Relaxed structures: Fm-3m Pt(111) on P-421c Pd4Se(001)

17 cells of Pt(111) on 4 of Pd4Se(001), with [2-31] along [110]; the film is strained by +1.5% and −4.5% in the plane and +2.1% along its normal. The learned potential PET-MAD placed the film on the substrate, for up to three pairs of terminations. DFT then relaxed up to 6 Å on each side of the interface, with the rest of the substrate held and the rest of the film rigid, and the same atoms of each slab alone.

The interface (Pd80Pt102Se20), relaxed in r2SCAN+rVV10:
202
Lattice="5.255 5.255 0 -10.5101 10.5101 0 0 0 40.32" pbc="T T F"
Se -2.629 2.629 6.788
Se 2.626 2.629 6.788
Se -7.884 7.884 6.788
Se -2.629 7.884 6.788
Pd -3.765 4.529 7.811
Pd 1.49 4.529 7.811
Pd -1.479 5.993 7.81
Pd 3.777 5.993 7.81
Pd -9.02 9.784 7.811
Pd -3.765 9.784 7.811
Pd -6.734 11.248 7.81
Pd -1.479 11.248 7.81
Pd 1.197 1.897 8.649
Pd -1.19 3.366 8.645
Pd -4.058 7.152 8.649
Pd 1.197 7.152 8.649
Pd -6.445 8.622 8.645
Pd -1.19 8.622 8.645
Pd -4.058 12.407 8.649
Pd -6.445 13.877 8.645
Se 0 0.002 9.645
Se -5.255 5.257 9.645
Se 0 5.257 9.645
Se -5.255 10.512 9.645
Pd -3.296 4.01 10.529
Pd 1.959 4.01 10.529
Pd -1.959 6.507 10.528
Pd 3.296 6.507 10.528
Pd -8.551 9.265 10.529
Pd -3.296 9.265 10.529
Pd -7.214 11.762 10.528
Pd -1.959 11.762 10.528
Pd 0.676 1.411 11.573
Pd -0.677 3.844 11.576
Pd -4.579 6.666 11.573
Pd 0.676 6.666 11.573
Pd -5.932 9.099 11.576
Pd -0.677 9.099 11.576
Pd -4.579 11.921 11.573
Pd -5.932 14.354 11.576
Se -2.628 2.627 12.456
Se 2.628 2.627 12.456
Se -7.883 7.883 12.456
Se -2.627 7.883 12.456
Pd -3.845 4.581 13.336
Pd 1.41 4.581 13.336
Pd -1.41 5.929 13.336
Pd 3.845 5.929 13.336
Pd -9.1 9.836 13.336
Pd -3.845 9.836 13.336
Pd -6.665 11.184 13.336
Pd -1.41 11.184 13.336
Pd 1.218 1.953 14.414
Pd -1.218 3.302 14.414
Pd -4.037 7.208 14.414
Pd 1.218 7.208 14.414
Pd -6.473 8.557 14.414
Pd -1.218 8.557 14.414
Pd -4.037 12.463 14.414
Pd -6.473 13.812 14.414
Se 0.017 5.228 15.257
Se -5.273 5.284 15.272
Se -5.28 10.544 15.268
Se -5.225 15.734 15.271
Pd -1.966 6.425 16.119
Pd 3.286 6.428 16.134
Pd -3.272 9.324 16.138
Pd -3.294 4.024 16.195
Pd 1.96 4.01 16.193
Pd -8.54 9.29 16.236
Pd -7.243 11.772 16.239
Pd -1.961 11.771 16.257
Pd 0.605 1.331 17.231
Pd -0.632 3.885 17.249
Pd -4.601 6.604 17.25
Pd -5.863 9.165 17.183
Pd -0.592 9.16 17.211
Pd -4.627 11.959 17.176
Pd 0.589 6.515 17.26
Pd -5.912 14.464 17.276
Se -2.527 7.831 17.989
Se 2.603 7.777 18.001
Se 2.494 2.73 18.189
Se -7.825 7.962 18.19
Pd -3.7 9.823 18.973
Pd -6.741 11.278 19.084
Pd -3.934 4.666 19.321
Pd -1.279 11.399 19.329
Pd 3.707 5.927 19.378
Pd -1.387 6.058 19.43
Pd -9.107 9.759 19.38
Pd 1.2 4.572 19.463
Pd 0.908 1.882 19.832
Pd -1.414 3.429 19.806
Pd -3.958 7.272 19.832
Pd 1.094 7.293 19.807
Pd -6.172 8.835 19.814
Pd -1.204 8.783 19.801
Pd -4.101 12.252 19.776
Pd -6.359 13.818 19.85
Pt -4.913 10.517 21.676
Pt -0.192 10.318 21.776
Pt -7.03 12.055 21.841
Pt -3.257 3.542 21.941
Pt -0.737 4.8 21.922
Pt -2.757 9.037 21.933
Pt -2.438 11.761 21.889
Pt -1.053 1.968 21.985
Pt 1.425 3.254 22.014
Pt 1.715 5.993 21.984
Pt -2.952 6.251 22.001
Pt -0.5 7.518 22.018
Pt -7.419 9.299 22.021
Pt -9.466 10.871 21.968
Pt -4.611 13.384 22.04
Pt 3.83 4.52 22.077
Pt -5.233 7.761 22.073
Pt 0.399 8.888 24.232
Pt -4.261 9.179 24.227
Pt -1.77 10.404 24.204
Pt -6.424 10.703 24.21
Pt -3.967 11.905 24.226
Pt -0.536 0.548 24.319
Pt -0.222 3.324 24.279
Pt 2.235 4.56 24.314
Pt -2.38 4.859 24.267
Pt 0.075 6.109 24.29
Pt -4.567 6.376 24.284
Pt 2.558 7.345 24.277
Pt -2.096 7.642 24.29
Pt -6.757 7.906 24.315
Pt -8.911 9.464 24.306
Pt -8.572 12.262 24.26
Pt -6.132 13.479 24.29
Pt -1.179 8.941 26.54
Pt -5.812 9.248 26.547
Pt -3.346 10.471 26.529
Pt -5.512 12.008 26.54
Pt 0.373 1.826 26.572
Pt 2.837 3.052 26.566
Pt -1.8 3.37 26.556
Pt 0.67 4.608 26.567
Pt -3.967 4.912 26.552
Pt 3.148 5.843 26.576
Pt -1.495 6.153 26.569
Pt -6.134 6.451 26.563
Pt 0.983 7.391 26.57
Pt -3.655 7.699 26.576
Pt -7.977 10.781 26.552
Pt -3.041 13.247 26.577
Pt -5.199 14.798 26.576
Pt -1.195 1.886 28.843
Pt 1.277 3.122 28.843
Pt -3.359 3.432 28.843
Pt 3.75 4.359 28.843
Pt -0.886 4.668 28.843
Pt 1.587 5.904 28.843
Pt -3.05 6.214 28.843
Pt -0.577 7.45 28.843
Pt -5.214 7.759 28.843
Pt -2.741 8.996 28.843
Pt -7.378 9.305 28.843
Pt -0.268 10.232 28.843
Pt -4.905 10.541 28.843
Pt -9.542 10.85 28.843
Pt -2.432 11.778 28.843
Pt -7.069 12.087 28.843
Pt -4.596 13.323 28.843
Pt -0.268 3.229 31.141
Pt 2.205 4.466 31.141
Pt -2.432 4.775 31.141
Pt 4.678 5.703 31.141
Pt 0.041 6.012 31.141
Pt -4.596 6.321 31.141
Pt 2.514 7.248 31.141
Pt -2.123 7.557 31.141
Pt -6.759 7.866 31.141
Pt 0.35 8.794 31.141
Pt -4.286 9.103 31.141
Pt -8.923 9.412 31.141
Pt -1.813 10.339 31.141
Pt -6.45 10.648 31.141
Pt -3.977 11.885 31.141
Pt -8.614 12.194 31.141
Pt -6.141 13.43 31.141
Pt 0.357 1.801 33.481
Pt 2.83 3.038 33.481
Pt -1.807 3.347 33.481
Pt 0.666 4.583 33.481
Pt -3.971 4.892 33.481
Pt 3.139 5.82 33.481
Pt -1.498 6.129 33.481
Pt -6.135 6.438 33.481
Pt 0.975 7.365 33.481
Pt -3.662 7.674 33.481
Pt -1.189 8.911 33.481
Pt -5.825 9.22 33.481
Pt -3.353 10.457 33.481
Pt -7.989 10.766 33.481
Pt -5.516 12.002 33.481
Pt -3.043 13.239 33.481
Pt -5.207 14.784 33.481

The strained slab of Fm-3m Pt(111) alone (Pt102), relaxed in r2SCAN+rVV10:
102
Lattice="5.255 5.255 0 -10.5101 10.5101 0 0 0 25.6" pbc="T T F"
Pt 0.465 2.009 6.999
Pt 2.938 3.245 6.999
Pt -1.699 3.554 6.999
Pt 0.774 4.791 6.999
Pt -3.863 5.1 6.999
Pt 3.247 6.027 6.999
Pt -1.39 6.336 6.999
Pt -6.026 6.645 6.999
Pt 1.083 7.573 6.999
Pt -3.553 7.882 6.999
Pt -8.19 8.191 6.999
Pt -1.08 9.118 6.999
Pt -5.717 9.428 6.999
Pt -3.244 10.664 6.999
Pt -7.881 10.973 6.999
Pt -5.408 12.21 6.999
Pt -5.099 14.991 6.999
Pt -0.822 2.497 9.358
Pt 1.651 3.733 9.358
Pt -2.986 4.042 9.358
Pt 4.124 4.97 9.358
Pt -0.513 5.279 9.358
Pt -5.149 5.588 9.358
Pt 1.96 6.515 9.358
Pt -2.676 6.824 9.358
Pt -0.204 8.061 9.358
Pt -4.84 8.37 9.358
Pt -2.367 9.606 9.358
Pt -7.004 9.916 9.358
Pt -4.531 11.152 9.358
Pt -9.168 11.461 9.358
Pt -2.058 12.389 9.358
Pt -6.695 12.698 9.358
Pt -4.222 13.934 9.358
Pt 0.165 1.583 11.685
Pt 2.638 2.819 11.685
Pt -1.999 3.128 11.685
Pt 0.474 4.365 11.685
Pt -4.163 4.674 11.685
Pt 2.947 5.601 11.685
Pt -1.69 5.91 11.685
Pt 0.783 7.147 11.685
Pt -3.854 7.456 11.685
Pt -1.381 8.692 11.685
Pt -6.018 9.002 11.685
Pt -3.545 10.238 11.685
Pt -8.181 10.547 11.685
Pt -1.072 11.474 11.685
Pt -5.708 11.784 11.685
Pt -3.235 13.02 11.685
Pt -5.399 14.566 11.685
Pt -1.145 2.024 14.021
Pt 1.328 3.261 14.021
Pt -3.309 3.57 14.021
Pt 3.801 4.497 14.021
Pt -0.836 4.806 14.021
Pt 1.637 6.043 14.021
Pt -2.999 6.352 14.021
Pt -0.527 7.588 14.021
Pt -5.163 7.898 14.021
Pt -2.69 9.134 14.021
Pt -7.327 9.443 14.021
Pt -0.217 10.371 14.021
Pt -4.854 10.68 14.021
Pt -9.491 10.989 14.021
Pt -2.381 11.916 14.021
Pt -7.018 12.225 14.021
Pt -4.545 13.462 14.021
Pt -0.526 0.586 16.319
Pt -0.217 3.368 16.319
Pt 2.256 4.604 16.319
Pt -2.381 4.913 16.319
Pt 0.092 6.15 16.319
Pt -4.545 6.459 16.319
Pt 2.565 7.386 16.319
Pt -2.072 7.696 16.319
Pt -6.709 8.005 16.319
Pt 0.401 8.932 16.319
Pt -4.236 9.241 16.319
Pt -8.872 9.55 16.319
Pt -1.763 10.478 16.319
Pt -6.399 10.787 16.319
Pt -3.927 12.023 16.319
Pt -8.563 12.332 16.319
Pt -6.09 13.569 16.319
Pt 0.408 1.94 18.659
Pt 2.881 3.176 18.659
Pt -1.756 3.485 18.659
Pt 0.717 4.722 18.659
Pt -3.92 5.031 18.659
Pt 3.19 5.958 18.659
Pt -1.447 6.267 18.659
Pt -6.084 6.576 18.659
Pt 1.026 7.504 18.659
Pt -3.611 7.813 18.659
Pt -1.138 9.049 18.659
Pt -5.775 9.358 18.659
Pt -3.302 10.595 18.659
Pt -7.939 10.904 18.659
Pt -5.466 12.141 18.659
Pt -2.993 13.377 18.659
Pt -5.157 14.923 18.659

The interface (Pd80Pt102Se20), relaxed in r2SCAN+rVV10:
202
Lattice="5.255 5.255 0 -10.5101 10.5101 0 0 0 40.32" pbc="T T F"
Pd 1.288 2.043 6.997
Pd -1.264 3.22 7.01
Pd -3.967 7.298 6.997
Pd 1.288 7.298 6.997
Pd -6.519 8.475 7.01
Pd -1.264 8.475 7.01
Pd -3.967 12.553 6.997
Pd -6.519 13.73 7.01
Se 0.007 0.009 7.323
Se -5.248 5.264 7.323
Se 0.007 5.264 7.323
Se -5.248 10.519 7.323
Pd -3.423 4.169 8.514
Pd 1.832 4.169 8.514
Pd -1.829 6.341 8.51
Pd 3.426 6.341 8.51
Pd -8.678 9.424 8.514
Pd -3.423 9.424 8.514
Pd -7.084 11.596 8.51
Pd -1.829 11.596 8.51
Pd 0.707 1.38 9.582
Pd -0.705 3.876 9.592
Pd -4.548 6.635 9.582
Pd 0.707 6.635 9.582
Pd -5.96 9.131 9.592
Pd -0.705 9.131 9.592
Pd -4.548 11.89 9.582
Pd -5.96 14.386 9.592
Se -2.627 7.881 10.382
Se 2.628 7.881 10.382
Se -7.882 13.136 10.382
Se -2.627 13.136 10.382
Pd -3.833 4.564 11.343
Pd 1.422 4.564 11.343
Pd -1.413 5.952 11.342
Pd 3.842 5.952 11.342
Pd -9.088 9.819 11.343
Pd -3.833 9.819 11.343
Pd -6.668 11.207 11.342
Pd -1.413 11.207 11.342
Pd 1.218 1.953 12.382
Pd -1.218 3.302 12.382
Pd -4.037 7.208 12.382
Pd 1.218 7.208 12.382
Pd -6.473 8.557 12.382
Pd -1.218 8.557 12.382
Pd -4.037 12.463 12.382
Pd -6.473 13.812 12.382
Se 0 0 13.262
Se -5.255 5.255 13.262
Se 0 5.255 13.262
Se -5.255 10.51 13.262
Pd -3.302 4.037 14.142
Pd 1.953 4.037 14.142
Pd -1.953 6.473 14.142
Pd 3.302 6.473 14.142
Pd -8.557 9.292 14.142
Pd -3.302 9.292 14.142
Pd -7.208 11.728 14.142
Pd -1.953 11.728 14.142
Pd 0.696 1.468 15.182
Pd -0.689 3.849 15.183
Pd -4.592 6.638 15.175
Pd 0.666 6.649 15.201
Pd -0.723 9.047 15.184
Pd -5.89 9.128 15.238
Pd -5.919 14.36 15.159
Pd -4.545 11.93 15.25
Se -2.696 7.872 16.149
Se 2.631 7.851 16.124
Se -7.803 13.117 16.149
Se -7.784 7.913 16.15
Pd -3.969 4.396 16.943
Pd 1.434 4.549 16.914
Pd -1.48 5.893 16.94
Pd 3.908 5.991 16.945
Pd -9.058 9.905 16.86
Pd -1.411 11.132 16.934
Pd -3.856 9.851 17.084
Pd -6.575 11.187 17.07
Pd -4.181 6.841 17.918
Pd -6.24 14.037 17.916
Pd -1.052 3.37 17.98
Pd 1.013 7.038 18.007
Pd 1.245 1.901 18.054
Pd -6.282 8.534 18.112
Pd -1.314 8.551 18.114
Pd -3.965 12.632 18.064
Se 0.09 0.094 19.178
Se -0.01 5.19 19.184
Se -0.046 10.303 19.215
Se -5.059 10.732 19.159
Pd 2.139 4.074 19.54
Pd -8.191 9.72 19.493
Pd -3.258 3.754 19.56
Pd -2.105 6.375 19.626
Pd 3.319 6.635 19.605
Pd -2.287 11.147 19.588
Pd -3.804 8.684 19.72
Pd -6.961 12.235 19.674
Pt -9.797 10.642 21.64
Pt -4.233 11.266 21.618
Pt 0.484 4.843 21.652
Pt 1.771 7.325 21.748
Pt -8.235 8.397 21.741
Pt 0.264 9.543 21.671
Pt -0.725 2.384 21.751
Pt 2.003 2.577 21.764
Pt -2.211 4.6 21.829
Pt 3.255 5.095 21.82
Pt -3.745 6.798 21.787
Pt -0.94 7.091 21.825
Pt -5.443 8.829 21.835
Pt -5.723 13.435 21.751
Pt -2.46 9.254 21.887
Pt -7.033 10.88 21.872
Pt -1.265 11.673 21.912
Pt 0.576 3.278 24.031
Pt -4.416 14.369 24.044
Pt -0.67 0.781 24.061
Pt -2.179 2.98 24.098
Pt 3.332 3.553 24.096
Pt -3.71 5.168 24.083
Pt -0.926 5.455 24.094
Pt 1.815 5.759 24.07
Pt -5.264 7.305 24.146
Pt -2.468 7.633 24.138
Pt 0.327 7.95 24.058
Pt -6.89 9.408 24.115
Pt -4.059 9.772 24.094
Pt -1.222 10.085 24.142
Pt -8.445 11.594 24.089
Pt -5.643 11.885 24.067
Pt -2.867 12.212 24.071
Pt 0.65 1.714 26.363
Pt -0.879 3.883 26.375
Pt 1.884 4.187 26.367
Pt -5.204 5.744 26.395
Pt -2.423 6.048 26.393
Pt 0.361 6.363 26.372
Pt 3.132 6.662 26.384
Pt -6.788 7.889 26.393
Pt -3.978 8.216 26.403
Pt -1.181 8.524 26.391
Pt 1.596 8.832 26.374
Pt -8.335 10.049 26.372
Pt -5.548 10.363 26.374
Pt -2.754 10.679 26.384
Pt -7.087 12.53 26.39
Pt -4.312 12.831 26.362
Pt -5.845 15.005 26.369
Pt -0.812 2.325 28.665
Pt 1.97 2.634 28.665
Pt -2.358 4.489 28.665
Pt 0.424 4.798 28.665
Pt 3.206 5.107 28.665
Pt -3.904 6.653 28.665
Pt -1.122 6.962 28.665
Pt 1.661 7.271 28.665
Pt -8.231 8.507 28.665
Pt -5.449 8.816 28.665
Pt -2.667 9.125 28.665
Pt 0.115 9.435 28.665
Pt -9.777 10.671 28.665
Pt -6.995 10.98 28.665
Pt -4.213 11.289 28.665
Pt -1.431 11.598 28.665
Pt -5.758 13.453 28.665
Pt -0.705 0.78 30.962
Pt -2.251 2.943 30.962
Pt 0.531 3.252 30.962
Pt 3.313 3.562 30.962
Pt -3.797 5.107 30.962
Pt -1.014 5.416 30.962
Pt 1.768 5.725 30.962
Pt -5.342 7.271 30.962
Pt -2.56 7.58 30.962
Pt 0.222 7.889 30.962
Pt -6.888 9.435 30.962
Pt -4.106 9.744 30.962
Pt -1.324 10.053 30.962
Pt -8.433 11.599 30.962
Pt -5.651 11.908 30.962
Pt -2.869 12.217 30.962
Pt -4.415 14.381 30.962
Pt 0.648 1.713 33.303
Pt -0.897 3.877 33.303
Pt 1.885 4.186 33.303
Pt -5.225 5.732 33.303
Pt -2.443 6.041 33.303
Pt 0.339 6.35 33.303
Pt 3.121 6.659 33.303
Pt -6.771 7.896 33.303
Pt -3.988 8.205 33.303
Pt -1.206 8.514 33.303
Pt 1.576 8.823 33.303
Pt -8.316 10.06 33.303
Pt -5.534 10.369 33.303
Pt -2.752 10.678 33.303
Pt -7.08 12.533 33.303
Pt -4.297 12.842 33.303
Pt -5.843 15.006 33.303

The interface (Pd80Pt102Se20), relaxed in r2SCAN+rVV10:
202
Lattice="5.255 5.255 0 -10.5101 10.5101 0 0 0 40.32" pbc="T T F"
Pd -3.712 4.438 7.027
Pd 1.543 4.438 7.027
Pd -1.545 6.067 7.031
Pd 3.71 6.067 7.031
Pd -8.967 9.693 7.027
Pd -3.712 9.693 7.027
Pd -6.8 11.322 7.031
Pd -1.545 11.322 7.031
Pd 1.262 1.92 7.862
Pd -1.265 3.332 7.861
Pd -3.993 7.175 7.862
Pd 1.262 7.175 7.862
Pd -6.52 8.587 7.861
Pd -1.265 8.587 7.861
Pd -3.993 12.43 7.862
Pd -6.52 13.842 7.861
Se -0.001 5.252 8.687
Se -5.256 10.507 8.687
Se -0.001 10.507 8.687
Se -5.256 15.762 8.687
Pd -3.305 4.004 9.686
Pd 1.95 4.004 9.686
Pd -1.949 6.51 9.686
Pd 3.305 6.51 9.686
Pd -8.56 9.259 9.686
Pd -3.305 9.259 9.686
Pd -7.205 11.765 9.686
Pd -1.949 11.765 9.686
Pd 0.676 1.39 10.715
Pd -0.677 3.865 10.718
Pd -4.579 6.645 10.715
Pd 0.676 6.645 10.715
Pd -5.932 9.12 10.718
Pd -0.677 9.12 10.718
Pd -4.579 11.9 10.715
Pd -5.932 14.375 10.718
Se 2.627 2.626 11.614
Se -2.628 7.881 11.614
Se 2.627 7.881 11.614
Se -2.628 13.136 11.614
Pd -3.845 4.581 12.471
Pd 1.41 4.581 12.471
Pd -1.41 5.929 12.471
Pd 3.845 5.929 12.471
Pd -9.1 9.836 12.471
Pd -3.845 9.836 12.471
Pd -6.665 11.184 12.471
Pd -1.41 11.184 12.471
Pd 1.218 1.953 13.55
Pd -1.218 3.302 13.55
Pd -4.037 7.208 13.55
Pd 1.218 7.208 13.55
Pd -6.473 8.557 13.55
Pd -1.218 8.557 13.55
Pd -4.037 12.463 13.55
Pd -6.473 13.812 13.55
Se 0 0 14.43
Se -5.255 5.255 14.43
Se 0 5.255 14.43
Se -5.255 10.51 14.43
Pd -3.3 4.027 15.232
Pd 1.97 4.046 15.2
Pd -8.562 9.306 15.213
Pd -3.286 9.288 15.208
Pd -1.939 6.489 15.322
Pd -7.242 11.726 15.29
Pd -1.989 11.745 15.313
Pd 3.297 6.51 15.367
Pd 0.619 1.69 16.294
Pd -4.638 6.941 16.256
Pd 0.665 6.926 16.315
Pd -4.701 12.121 16.32
Pd -5.955 14.613 16.55
Pd -0.673 4.132 16.568
Pd -5.988 9.328 16.558
Pd -0.654 9.359 16.573
Se -2.527 7.865 17.247
Se -7.815 13.144 17.21
Se -2.759 13.259 17.211
Se -2.582 2.757 17.311
Pd 1.759 4.856 17.76
Pd -3.248 5.129 17.775
Pd -3.522 10.114 17.77
Pd -8.879 10.204 17.854
Pd -1.309 11.634 18.171
Pd 4.078 6.346 18.354
Pd -6.517 11.478 18.394
Pd -0.915 6.412 18.488
Pd 1.281 2.36 19.23
Pd -4.081 7.568 19.16
Pd -4.023 12.642 19.257
Pd -6.659 14.117 19.345
Pd -1.258 3.787 19.399
Pd 1.242 8.153 19.407
Se -4.981 5.218 19.456
Pd -6.894 8.827 19.46
Pd -1.599 8.883 19.477
Se -4.915 10.177 19.672
Se 0.933 5.574 19.864
Se -10.131 10.471 19.873
Pt 1.612 3.894 21.629
Pt -2.703 7.079 21.596
Pt -2.998 4.263 21.706
Pt -0.615 5.497 21.711
Pt -4.893 8.533 21.709
Pt -4.556 11.362 21.739
Pt -2.104 12.559 21.659
Pt -6.739 12.847 21.705
Pt -4.252 14.098 21.691
Pt -0.848 2.686 21.769
Pt 4.034 5.148 21.769
Pt -5.17 5.804 21.762
Pt 1.968 6.789 21.759
Pt -0.256 8.267 21.784
Pt -2.396 9.82 21.826
Pt -7.059 10.104 21.818
Pt -9.177 11.692 21.773
Pt 2.172 2.493 24.021
Pt 2.478 5.253 24.036
Pt -2.147 5.579 23.991
Pt -4.299 7.137 24.036
Pt -3.699 12.687 24.014
Pt -0.305 1.236 24.079
Pt -2.46 2.781 24.064
Pt 0.017 4.028 24.062
Pt 0.317 6.804 24.076
Pt -1.839 8.35 24.081
Pt -6.482 8.656 24.075
Pt 0.652 9.595 24.072
Pt -4.005 9.904 24.081
Pt -8.653 10.208 24.085
Pt -1.515 11.159 24.066
Pt -6.174 11.449 24.07
Pt -5.864 14.214 24.076
Pt 0.608 2.549 26.345
Pt -1.564 4.096 26.349
Pt 0.907 5.325 26.35
Pt -3.72 5.645 26.336
Pt -1.261 6.863 26.337
Pt -5.878 7.191 26.345
Pt -3.095 11.211 26.344
Pt -5.259 12.752 26.344
Pt 3.071 3.785 26.35
Pt 3.38 6.563 26.352
Pt 1.222 8.113 26.358
Pt -3.412 8.43 26.361
Pt -8.053 8.732 26.36
Pt -0.935 9.661 26.362
Pt -5.577 9.973 26.361
Pt -10.219 10.277 26.363
Pt -7.738 11.52 26.35
Pt -0.955 2.623 28.633
Pt 1.518 3.859 28.633
Pt -3.119 4.168 28.633
Pt 3.99 5.096 28.633
Pt -0.646 5.405 28.633
Pt -5.283 5.714 28.633
Pt 1.827 6.641 28.633
Pt -2.81 6.95 28.633
Pt -0.337 8.187 28.633
Pt -4.974 8.496 28.633
Pt -2.501 9.733 28.633
Pt -7.138 10.042 28.633
Pt -4.665 11.278 28.633
Pt -9.302 11.587 28.633
Pt -2.192 12.515 28.633
Pt -6.829 12.824 28.633
Pt -4.356 14.06 28.633
Pt -0.337 1.184 30.93
Pt 2.136 2.421 30.93
Pt -2.501 2.73 30.93
Pt -0.028 3.966 30.93
Pt 2.445 5.203 30.93
Pt -2.192 5.512 30.93
Pt 0.281 6.748 30.93
Pt -4.355 7.058 30.93
Pt -1.882 8.294 30.93
Pt -6.519 8.603 30.93
Pt 0.591 9.531 30.93
Pt -4.046 9.84 30.93
Pt -8.683 10.149 30.93
Pt -1.573 11.076 30.93
Pt -6.21 11.385 30.93
Pt -3.737 12.622 30.93
Pt -5.901 14.167 30.93
Pt 0.597 2.538 33.27
Pt 3.07 3.775 33.27
Pt -1.567 4.084 33.27
Pt 0.906 5.32 33.27
Pt -3.731 5.629 33.27
Pt 3.379 6.557 33.27
Pt -1.258 6.866 33.27
Pt -5.894 7.175 33.27
Pt 1.215 8.102 33.27
Pt -3.422 8.411 33.27
Pt -8.058 8.721 33.27
Pt -0.949 9.648 33.27
Pt -5.585 9.957 33.27
Pt -10.222 10.266 33.27
Pt -3.112 11.193 33.27
Pt -7.749 11.503 33.27
Pt -5.276 12.739 33.27
